Relaxed surfaces of HfAuAl (P-6m2)

Miller indices refer to the conventional cell with roughly a = 4.5 Å, c = 3.2 Å. A slab's termination, or an adsorbate's site, needn't be the most stable one. Unless it was free, the lattice is the bulk crystal's, which may come from another functional.

A (0001) slab (3 Al, 3 Au and 3 Hf atoms), relaxed in RPBE with the first 4 atoms held:
9
Lattice="4.484 0 0 -2.242 3.8832 0 0 0 23.0629" pbc="T T F"
Hf 0 0 6.47
Au 0 2.589 7.288
Al 2.242 1.294 8.088
Hf 0 0 9.475
Au 0 2.589 10.99
Al 2.242 1.294 11.085
Hf 0 0 12.807
Au 0 2.589 14.087
Al 2.242 1.294 14.265

A (0001) slab (3 Al, 3 Au and 3 Hf atoms), relaxed in RPBE with the first 5 atoms held:
9
Lattice="4.484 0 0 -2.242 3.8832 0 0 0 23.0629" pbc="T T F"
Al 2.242 1.294 6.232
Au 0 2.589 6.427
Hf 0 0 7.72
Al 2.242 1.294 9.475
Au 0 2.589 9.475
Hf 0 0 11.049
Al 2.242 1.294 12.45
Au 0 2.589 13.247
Hf 0 0 14.062

A (0001) slab with C added as an adsorbate (9 Al, 9 Au, 1 C and 9 Hf atoms), relaxed in RPBE with the first 15 atoms held:
28
Lattice="0 7.7664 0 -6.7259 3.8832 0 0 0 23.0629" pbc="T T F"
Al -2.242 1.294 6.232
Al -4.484 5.178 6.232
Al 0 5.178 6.232
Au -4.484 2.589 6.427
Au 0 2.589 6.427
Au -2.242 6.472 6.427
Hf 0 0 7.72
Hf -2.242 3.883 7.72
Hf -4.484 7.766 7.72
Al -2.242 1.294 9.475
Au -4.484 2.589 9.475
Au 0 2.589 9.475
Al -4.484 5.178 9.475
Al 0 5.178 9.475
Au -2.242 6.472 9.475
Hf -4.546 7.731 11.026
Hf -6.697 3.909 11.061
Hf -2.205 3.895 11.061
Al -2.247 9.058 12.266
Al -4.476 5.173 12.628
Al 0 5.186 12.628
Au -4.562 2.639 12.778
Au -2.238 6.379 12.778
Au -6.517 6.593 13.175
Hf -4.099 7.989 14.189
Hf -2.266 3.236 14.313
Hf -0.572 8.069 14.313
C -2.352 8.997 14.951

A (0001) slab with C added as an adsorbate (9 Al, 9 Au, 1 C and 9 Hf atoms), relaxed in RPBE with the first 15 atoms held:
28
Lattice="0 7.7664 0 -6.7259 3.8832 0 0 0 23.0629" pbc="T T F"
Al -2.242 1.294 6.232
Al -4.484 5.178 6.232
Al 0 5.178 6.232
Au -4.484 2.589 6.427
Au 0 2.589 6.427
Au -2.242 6.472 6.427
Hf 0 0 7.72
Hf -2.242 3.883 7.72
Hf -4.484 7.766 7.72
Al -2.242 1.294 9.475
Au -4.484 2.589 9.475
Au 0 2.589 9.475
Al -4.484 5.178 9.475
Al 0 5.178 9.475
Au -2.242 6.472 9.475
Hf -2.279 3.905 11.073
Hf 0 7.724 11.073
Hf -4.447 7.788 11.073
Au 0 2.589 12.297
Al -4.361 5.107 12.601
Al 0 5.319 12.601
Al -2.364 8.99 12.601
Au -4.484 2.589 13.475
Au -2.242 6.472 13.475
Hf 0 0.488 14.273
Hf -1.819 3.639 14.273
Hf -4.907 7.522 14.273
C 0 2.589 14.912

A (0001) slab (9 Al, 9 Au and 9 Hf atoms), relaxed in RPBE with the first 15 atoms held:
27
Lattice="0 7.7664 0 -6.7259 3.8832 0 0 0 23.0629" pbc="T T F"
Al -2.242 1.294 6.232
Al -4.484 5.178 6.232
Al 0 5.178 6.232
Au -4.484 2.589 6.427
Au 0 2.589 6.427
Au -2.242 6.472 6.427
Hf 0 0 7.72
Hf -2.242 3.883 7.72
Hf -4.484 7.766 7.72
Al -2.242 1.294 9.475
Au -4.484 2.589 9.475
Au 0 2.589 9.475
Al -4.484 5.178 9.475
Al 0 5.178 9.475
Au -2.242 6.472 9.475
Hf -0.001 0 11.053
Hf -2.242 3.883 11.053
Hf -4.482 7.767 11.052
Al -2.241 1.295 12.454
Al -4.483 5.179 12.456
Al -6.725 9.061 12.456
Au -4.482 2.59 13.247
Au -2.241 6.473 13.247
Au 0.001 2.589 13.25
Hf 0 0.001 14.066
Hf -2.241 3.883 14.066
Hf -4.48 7.769 14.065

A (0001) slab with O added as an adsorbate (9 Al, 9 Au, 9 Hf and 1 O atoms), relaxed in RPBE with the first 15 atoms held:
28
Lattice="0 7.7664 0 -6.7259 3.8832 0 0 0 23.0629" pbc="T T F"
Al -2.242 1.294 6.232
Al -4.484 5.178 6.232
Al 0 5.178 6.232
Au -4.484 2.589 6.427
Au 0 2.589 6.427
Au -2.242 6.472 6.427
Hf 0 0 7.72
Hf -2.242 3.883 7.72
Hf -4.484 7.766 7.72
Al -2.242 1.294 9.475
Au -4.484 2.589 9.475
Au 0 2.589 9.475
Al -4.484 5.178 9.475
Al 0 5.178 9.475
Au -2.242 6.472 9.475
Hf -6.689 3.862 11.087
Hf -2.242 3.925 11.087
Hf -4.521 7.745 11.087
Al -2.242 1.294 12.157
Al -4.484 5.178 12.58
Al 0 5.178 12.58
Au -4.785 2.762 13.246
Au -2.242 6.125 13.246
Au -6.425 6.646 13.246
Hf -0.492 0.284 14.191
Hf -2.242 3.315 14.191
Hf -3.992 8.051 14.191
O -2.242 1.294 14.977

A (0001) slab with O added as an adsorbate (9 Al, 9 Au, 9 Hf and 1 O atoms), relaxed in RPBE with the first 15 atoms held:
28
Lattice="0 7.7664 0 -6.7259 3.8832 0 0 0 23.0629" pbc="T T F"
Al -2.242 1.294 6.232
Al -4.484 5.178 6.232
Al 0 5.178 6.232
Au -4.484 2.589 6.427
Au 0 2.589 6.427
Au -2.242 6.472 6.427
Hf 0 0 7.72
Hf -2.242 3.883 7.72
Hf -4.484 7.766 7.72
Al -2.242 1.294 9.475
Au -4.484 2.589 9.475
Au 0 2.589 9.475
Al -4.484 5.178 9.475
Al 0 5.178 9.475
Au -2.242 6.472 9.475
Hf 0 0 11.002
Hf -2.23 3.927 11.064
Hf -4.516 7.734 11.064
Al -2.142 1.237 12.321
Al -0.048 5.137 12.575
Al -4.473 5.239 12.575
Au -4.562 2.634 12.692
Au -2.261 6.309 13.366
Au -6.594 6.571 13.366
Hf -0.026 0.015 14.002
Hf -2.408 3.373 14.312
Hf -4.125 8.166 14.312
O -3.116 1.799 15.348

A (0001) slab with O added as an adsorbate (9 Al, 9 Au, 9 Hf and 1 O atoms), relaxed in RPBE with the first 15 atoms held:
28
Lattice="0 7.7664 0 -6.7259 3.8832 0 0 0 23.0629" pbc="T T F"
Al -2.242 1.294 6.232
Al -4.484 5.178 6.232
Al 0 5.178 6.232
Au -4.484 2.589 6.427
Au 0 2.589 6.427
Au -2.242 6.472 6.427
Hf 0 0 7.72
Hf -2.242 3.883 7.72
Hf -4.484 7.766 7.72
Al -2.242 1.294 9.475
Au -4.484 2.589 9.475
Au 0 2.589 9.475
Al -4.484 5.178 9.475
Al 0 5.178 9.475
Au -2.242 6.472 9.475
Hf -2.288 3.91 11.101
Hf 0 7.714 11.101
Hf -4.438 7.793 11.101
Au 0 2.589 12.193
Al -4.346 5.098 12.727
Al 0 5.337 12.727
Al -2.38 8.981 12.727
Au -4.484 2.589 13.521
Au -2.242 6.472 13.521
Hf 0 0.599 14.267
Hf -1.723 3.584 14.267
Hf -5.003 7.467 14.267
O 0 2.589 15.154

A (0001) slab with O added as an adsorbate (9 Al, 9 Au, 9 Hf and 1 O atoms), relaxed in RPBE with the first 15 atoms held:
28
Lattice="0 7.7664 0 -6.7259 3.8832 0 0 0 23.0629" pbc="T T F"
Al -2.242 1.294 6.232
Al -4.484 5.178 6.232
Al 0 5.178 6.232
Au -4.484 2.589 6.427
Au 0 2.589 6.427
Au -2.242 6.472 6.427
Hf 0 0 7.72
Hf -2.242 3.883 7.72
Hf -4.484 7.766 7.72
Al -2.242 1.294 9.475
Au -4.484 2.589 9.475
Au 0 2.589 9.475
Al -4.484 5.178 9.475
Al 0 5.178 9.475
Au -2.242 6.472 9.475
Hf -4.483 7.767 11.037
Hf 0 7.766 11.037
Hf -2.242 3.884 11.071
Al -4.495 5.184 12.482
Al -2.241 9.048 12.483
Al -6.715 9.067 12.483
Au -4.472 2.595 13.191
Au -0.011 2.595 13.191
Au -2.242 6.459 13.191
Hf 0 0 14.062
Hf -4.483 7.766 14.062
Hf -2.24 3.882 14.462
O -2.233 3.878 16.249

A (0001) slab with O2H added as an adsorbate (9 Al, 9 Au, 1 H, 9 Hf and 2 O atoms), relaxed in RPBE with the first 15 atoms held:
30
Lattice="0 7.7664 0 -6.7259 3.8832 0 0 0 23.0629" pbc="T T F"
Al -2.242 1.294 6.232
Al -4.484 5.178 6.232
Al 0 5.178 6.232
Au -4.484 2.589 6.427
Au 0 2.589 6.427
Au -2.242 6.472 6.427
Hf 0 0 7.72
Hf -2.242 3.883 7.72
Hf -4.484 7.766 7.72
Al -2.242 1.294 9.475
Au -4.484 2.589 9.475
Au 0 2.589 9.475
Al -4.484 5.178 9.475
Al 0 5.178 9.475
Au -2.242 6.472 9.475
Hf -6.704 3.87 11.118
Hf -2.192 3.964 11.052
Hf -4.527 7.684 11.053
Al -2.219 1.283 12.179
Au -4.512 2.606 12.564
Al -4.472 5.202 12.62
Al -0.015 5.154 12.619
Au -2.218 6.306 13.31
Au -6.569 6.536 13.314
Hf -2.344 3.509 14.118
Hf -4.212 8.043 14.114
Hf -0.892 0.515 14.779
O -2.62 1.513 15.106
O -6.681 3.859 16.414
H -0.037 7.589 17.361

A (0001) slab with O2H added as an adsorbate (9 Al, 9 Au, 1 H, 9 Hf and 2 O atoms), relaxed in RPBE with the first 15 atoms held:
30
Lattice="0 7.7664 0 -6.7259 3.8832 0 0 0 23.0629" pbc="T T F"
Al -2.242 1.294 6.232
Al -4.484 5.178 6.232
Al 0 5.178 6.232
Au -4.484 2.589 6.427
Au 0 2.589 6.427
Au -2.242 6.472 6.427
Hf 0 0 7.72
Hf -2.242 3.883 7.72
Hf -4.484 7.766 7.72
Al -2.242 1.294 9.475
Au -4.484 2.589 9.475
Au 0 2.589 9.475
Al -4.484 5.178 9.475
Al 0 5.178 9.475
Au -2.242 6.472 9.475
Hf -0.004 7.763 11.028
Hf -2.241 3.883 11.054
Hf -4.483 7.767 11.054
Al -4.477 5.181 12.461
Al -0.006 5.174 12.473
Al -2.247 9.055 12.473
Au -4.506 2.601 13.227
Au -6.725 6.445 13.23
Au -2.226 6.48 13.261
Hf -2.244 3.866 14.058
Hf -4.498 7.773 14.058
Hf -0.006 7.762 14.297
O -0.362 7.549 16.2
H -1.987 6.59 16.397
O -1.367 6.949 17.076

A (10-11) slab (6 Al, 6 Au and 6 Hf atoms), relaxed in r2SCAN with the first 6 atoms held:
18
Lattice="4.4181 0 0 2.2091 4.9834 0 0 0 28.0742" pbc="T T F"
Au 2.209 4.135 12.403
Hf 2.209 1.153 12.811
Al 4.418 3.155 13.22
Au 4.418 1.197 14.854
Hf 2.209 3.199 15.263
Al 2.209 0.218 15.671
Au 2.209 0.135 7.643
Hf 4.418 1.942 8.001
Al 2.209 3.98 8.21
Au 2.209 2.119 10.006
Hf 4.418 4.092 10.323
Al 4.418 1.124 10.805
Au 4.418 3.313 17.378
Hf 4.418 0.299 17.685
Al 2.209 2.24 18.124
Au 2.209 0.285 19.874
Hf 4.418 2.244 20.067
Al 2.209 4.108 20.42

A (11-20) slab (7 Al, 7 Au and 7 Hf atoms), relaxed in r2SCAN:
21
Lattice="3.1928 0 0 0 7.6524 0 0 0 28.2544" pbc="T T F"
Al 1.596 6.284 7.313
Au 1.596 1.301 7.522
Hf 0 3.8 7.648
Hf 0 7.646 9.597
Au 1.596 5.137 9.729
Al 1.596 2.562 9.76
Au 1.596 1.275 11.919
Hf 0 3.84 11.926
Al 1.596 6.405 11.914
Hf 0 0.012 14.127
Al 1.596 2.553 14.127
Au 1.596 5.11 14.127
Au 1.596 1.275 16.336
Hf 0 3.84 16.328
Al 1.596 6.405 16.34
Al 1.596 2.562 18.495
Au 1.596 5.137 18.525
Hf 0 7.646 18.658
Hf 0 3.8 20.607
Au 1.596 1.301 20.732
Al 1.596 6.284 20.942

A (0001) slab (5 Al, 5 Au and 5 Hf atoms), relaxed in r2SCAN with the first 6 atoms held:
15
Lattice="4.4181 0 0 -2.2091 3.8262 0 0 0 29.3675" pbc="T T F"
Al 2.209 1.275 12.289
Au 0 2.551 12.289
Hf 0 0 13.886
Al 2.209 1.275 15.482
Au 0 2.551 15.482
Hf 0 0 17.078
Hf 0 0 7.702
Au 0 2.551 8.533
Al 2.209 1.275 9.304
Hf 0 0 10.697
Au 0 2.551 18.634
Al 2.209 1.275 18.679
Hf 0 0 20.362
Au 0 2.551 21.692
Al 2.209 1.275 21.859

A (21-30) slab (10 Al, 10 Au and 10 Hf atoms), relaxed in r2SCAN with the first 12 atoms held:
30
Lattice="3.1928 0 0 0 11.6893 0 0 0 28.9797" pbc="T T F"
Al 1.596 0 11.839
Hf 0 9.184 12.321
Au 1.596 6.68 12.803
Al 1.596 4.175 13.285
Hf 0 1.67 13.767
Au 1.596 10.854 14.249
Al 1.596 8.349 14.731
Hf 0 5.845 15.213
Au 1.596 3.34 15.695
Al 1.596 0.835 16.177
Hf 0 10.019 16.659
Au 1.596 7.515 17.141
Al 1.596 10.808 7.473
Hf 0 8.403 8.12
Au 1.596 5.905 8.477
Al 1.596 3.248 8.761
Hf 0 0.829 9.355
Au 1.596 10.02 9.978
Al 1.596 7.509 10.436
Hf 0 4.938 10.765
Au 1.596 2.501 11.328
Al 1.596 5.02 17.624
Hf 0 2.506 18.218
Au 1.596 0.021 18.56
Al 1.596 9.175 19.002
Hf 0 6.631 19.611
Au 1.596 4.162 20.041
Al 1.596 1.584 20.727
Hf 0 10.787 20.867
Au 1.596 8.361 21.404

A (21-31) slab (10 Al, 10 Au and 10 Hf atoms), relaxed in r2SCAN with the first 12 atoms held:
30
Lattice="5.451 0 0 1.9497 7.5163 0 0 0 27.2952" pbc="T T F"
Au 2.885 6.033 11.452
Hf 5.531 1.393 11.672
Al 4.675 4.27 11.891
Au 2.805 0.744 12.769
Hf 1.95 3.621 12.989
Al 6.545 6.497 13.208
Au 4.675 2.971 14.087
Hf 3.82 5.848 14.306
Al 1.015 1.209 14.526
Au 6.545 5.199 15.404
Hf 3.74 0.559 15.624
Al 2.885 3.436 15.843
Au 4.852 6.837 7.77
Al 6.711 5.065 7.877
Hf 1.85 2.148 8.02
Au 4.588 1.704 8.703
Hf 3.773 4.425 9.009
Al 2.718 7.237 9.132
Au 1.014 3.807 10.183
Hf 5.585 6.678 10.381
Al 2.879 2.101 10.648
Au 2.919 7.38 16.684
Hf 5.651 2.717 16.873
Al 4.684 5.567 17.068
Au 2.984 2.169 18.126
Hf 1.946 4.971 18.333
Al 4.765 0.337 18.665
Au 4.725 4.374 19.29
Hf 3.99 7.186 19.294
Al 0.893 2.394 19.689

A (11-22) slab (20 Al, 20 Au and 20 Hf atoms), relaxed in r2SCAN:
60
Lattice="5.451 0 0 0 15.3049 0 0 0 27.939" pbc="T T F"
Al 1.095 13.96 7.641
Au 0.961 1.191 7.656
Hf 3.674 15.264 7.682
Al 4.52 2.563 8.71
Au 4.545 12.714 8.695
Hf 1.718 3.763 8.894
Al 4.68 10.195 8.95
Hf 1.831 11.512 8.922
Au 4.595 5.099 8.972
Au 2.656 8.937 9.905
Al 2.662 6.413 10.002
Hf 5.417 0.001 10.147
Au 2.701 1.282 10.065
Hf 5.333 7.644 10.123
Al 2.758 14.017 10.124
Al 0.952 2.564 11.425
Hf 3.664 3.838 11.354
Au 0.966 5.122 11.435
Al 0.922 10.197 11.37
Hf 3.633 11.476 11.414
Au 0.922 12.769 11.397
Hf 1.921 7.679 12.614
Hf 1.888 0.021 12.673
Au 4.617 1.295 12.708
Al 4.625 6.401 12.714
Au 4.637 8.945 12.732
Al 4.595 14.042 12.698
Al 2.805 2.582 13.969
Hf 0.08 3.844 13.969
Au 2.805 5.139 13.969
Al 2.805 10.201 13.969
Hf 0.08 11.513 13.969
Au 2.805 12.757 13.969
Au 0.993 1.295 15.231
Al 0.985 6.401 15.225
Au 0.973 8.945 15.207
Al 1.016 14.042 15.241
Hf 3.722 0.021 15.266
Hf 3.689 7.679 15.325
Al 4.659 2.564 16.514
Au 4.644 5.122 16.504
Hf 1.977 11.476 16.525
Au 4.689 12.769 16.542
Hf 1.947 3.838 16.585
Al 4.689 10.197 16.569
Hf 0.194 0.001 17.792
Hf 0.278 7.644 17.816
Al 2.852 14.017 17.815
Au 2.909 1.282 17.874
Al 2.948 6.413 17.937
Au 2.954 8.937 18.034
Hf 3.892 3.763 19.045
Au 1.015 5.099 18.967
Al 0.931 10.195 18.989
Hf 3.779 11.512 19.017
Al 1.09 2.563 19.229
Au 1.066 12.714 19.244
Au 4.649 1.191 20.283
Al 4.515 13.96 20.298
Hf 1.937 15.264 20.257

A (11-22) slab (10 Al, 10 Au and 10 Hf atoms), relaxed in r2SCAN:
30
Lattice="5.451 0 0 0 7.6524 0 0 0 26.6451" pbc="T T F"
Al 1.068 6.315 7.609
Au 0.92 1.202 7.684
Hf 3.646 7.645 7.677
Au 4.47 5.099 8.641
Al 4.514 2.589 8.766
Hf 1.701 3.812 8.832
Au 2.701 1.303 10.077
Al 2.707 6.369 10.074
Hf 5.395 7.641 10.138
Hf 3.693 3.84 11.348
Al 0.946 2.571 11.414
Au 0.97 5.12 11.432
Hf 1.894 0.029 12.655
Au 4.614 1.293 12.709
Al 4.611 6.392 12.705
Al 2.789 2.566 13.94
Au 2.787 5.119 13.936
Hf 0.055 3.856 13.99
Au 0.98 1.294 15.213
Al 1.004 6.397 15.231
Hf 3.708 0.014 15.297
Hf 2.005 3.815 16.507
Al 4.694 2.542 16.571
Au 4.699 5.129 16.568
Hf 0.249 7.638 17.813
Al 2.886 6.415 17.879
Au 2.931 1.272 18.004
Al 0.882 2.489 19.036
Hf 3.755 3.819 18.968
Au 1.03 5.028 18.961

A (10-10) slab (4 Al, 4 Au and 4 Hf atoms), relaxed in r2SCAN with the first 4 atoms held:
12
Lattice="3.1928 0 0 0 4.4181 0 0 0 29.0295" pbc="T T F"
Hf 0 0 12.602
Au 1.596 2.209 13.877
Al 1.596 0 15.152
Hf 0 2.209 16.428
Al 1.596 0 7.455
Hf 0 2.209 8.686
Au 1.596 0 10.062
Al 1.596 2.209 11.309
Au 1.596 0 17.701
Al 1.596 2.209 18.951
Hf 0 0 20.333
Au 1.596 2.209 21.46

A (31-40) slab (10 Al, 10 Au and 10 Hf atoms), relaxed in r2SCAN with the first 12 atoms held:
30
Lattice="3.1928 0 0 0 15.9298 0 0 0 25.9657" pbc="T T F"
Au 1.596 3.063 11.037
Hf 0 9.803 11.391
Al 1.596 0.613 11.745
Au 1.596 7.352 12.099
Hf 0 14.092 12.452
Al 1.596 4.901 12.806
Au 1.596 11.641 13.16
Hf 0 2.451 13.513
Al 1.596 9.19 13.867
Au 1.596 0 14.221
Hf 0 6.74 14.575
Al 1.596 13.479 14.928
Al 1.596 15.283 7.465
Hf 0 12.939 8.349
Al 1.596 3.683 8.506
Au 1.596 10.491 8.973
Hf 0 1.265 9.163
Al 1.596 7.905 9.503
Au 1.596 14.749 10.03
Hf 0 5.505 10.255
Al 1.596 12.296 10.726
Au 1.596 4.311 15.264
Hf 0 10.975 15.731
Al 1.596 1.822 15.922
Au 1.596 8.542 16.328
Hf 0 15.278 16.779
Al 1.596 6.072 17.239
Au 1.596 12.86 17.366
Hf 0 3.589 17.638
Au 1.596 1.234 18.392

A (10-12) slab (10 Al, 10 Au and 10 Hf atoms), relaxed in r2SCAN with the first 12 atoms held:
30
Lattice="4.4181 0 0 0 8.2918 0 0 0 29.2419" pbc="T T F"
Au 0 5.428 11.92
Al 2.209 4.251 12.411
Hf 2.209 7.219 12.902
Au 2.209 1.896 13.393
Al 0 0.719 13.884
Hf 0 3.688 14.375
Au 0 6.657 14.867
Al 2.209 5.48 15.358
Hf 2.209 0.157 15.849
Au 2.209 3.126 16.34
Al 0 1.949 16.831
Hf 0 4.918 17.322
Au 2.209 7.932 7.724
Al 0 6.597 8.021
Hf 0 1.142 8.589
Au 0 4.207 8.98
Al 2.209 3.001 9.332
Hf 2.209 5.987 9.867
Au 2.209 0.726 10.606
Al 0 7.758 10.949
Hf 0 2.473 11.389
Au 0 7.889 17.754
Al 2.209 6.669 18.247
Hf 2.209 1.367 18.763
Al 0 3.147 19.712
Au 2.209 4.508 19.755
Hf 0 6.287 20.147
Au 0 0.898 21.071
Al 2.209 7.837 21.062
Hf 2.209 2.434 21.525

A (22-41) slab (20 Al, 20 Au and 20 Hf atoms), relaxed in r2SCAN with the first 20 atoms held:
60
Lattice="7.765 0 0 0.2235 13.3178 0 0 0 25.4384" pbc="T T F"
Hf 2.626 1.487 11.153
Hf 6.62 8.146 11.153
Au 5.195 0.011 11.675
Al 2.681 4.45 11.675
Au 1.425 6.669 11.675
Al 6.676 11.109 11.675
Hf 5.251 2.974 12.197
Hf 1.48 9.633 12.197
Au 0.056 1.497 12.719
Al 5.307 5.937 12.719
Au 4.05 8.156 12.719
Al 1.536 12.596 12.719
Hf 0.112 4.46 13.241
Hf 4.106 11.119 13.241
Al 3.938 0.764 13.763
Au 2.681 2.984 13.763
Al 0.168 7.423 13.763
Au 6.676 9.643 13.763
Hf 2.737 5.947 14.285
Hf 6.732 12.606 14.285
Al 0.695 11.903 7.566
Au 6.672 0.603 7.741
Hf 6.54 3.555 8.345
Hf 2.885 10.233 8.269
Al 6.827 6.662 8.458
Al 2.96 13.229 8.467
Au 1.345 2.203 8.614
Au 5.38 8.827 8.603
Hf 1.374 5.108 9.138
Hf 5.449 11.789 9.084
Al 4.946 1.439 9.446
Al 1.387 7.99 9.405
Au 3.973 3.859 9.487
Au 0.224 10.308 9.563
Hf 3.972 6.687 10.036
Hf 0.008 0.046 10.154
Au 6.525 5.203 10.649
Au 2.733 11.807 10.645
Al 0.131 3.025 10.74
Al 4.146 9.672 10.71
Al 6.507 2.215 14.723
Al 2.674 8.866 14.709
Au 5.376 4.525 14.805
Au 1.544 11.166 14.783
Hf 5.327 7.438 15.283
Hf 1.335 0.838 15.407
Au 0.191 5.903 15.883
Au 3.979 12.661 15.942
Al 1.589 3.722 16.05
Al 5.537 10.572 15.965
Hf 4.035 2.198 16.268
Hf 0.22 8.864 16.371
Au 6.531 0.687 16.828
Au 2.768 7.441 16.833
Al 4.001 5.036 16.98
Al 7.945 11.695 16.976
Hf 2.911 10.337 17.119
Hf 6.655 3.557 17.165
Au 5.393 8.673 17.686
Al 6.341 6.298 17.871
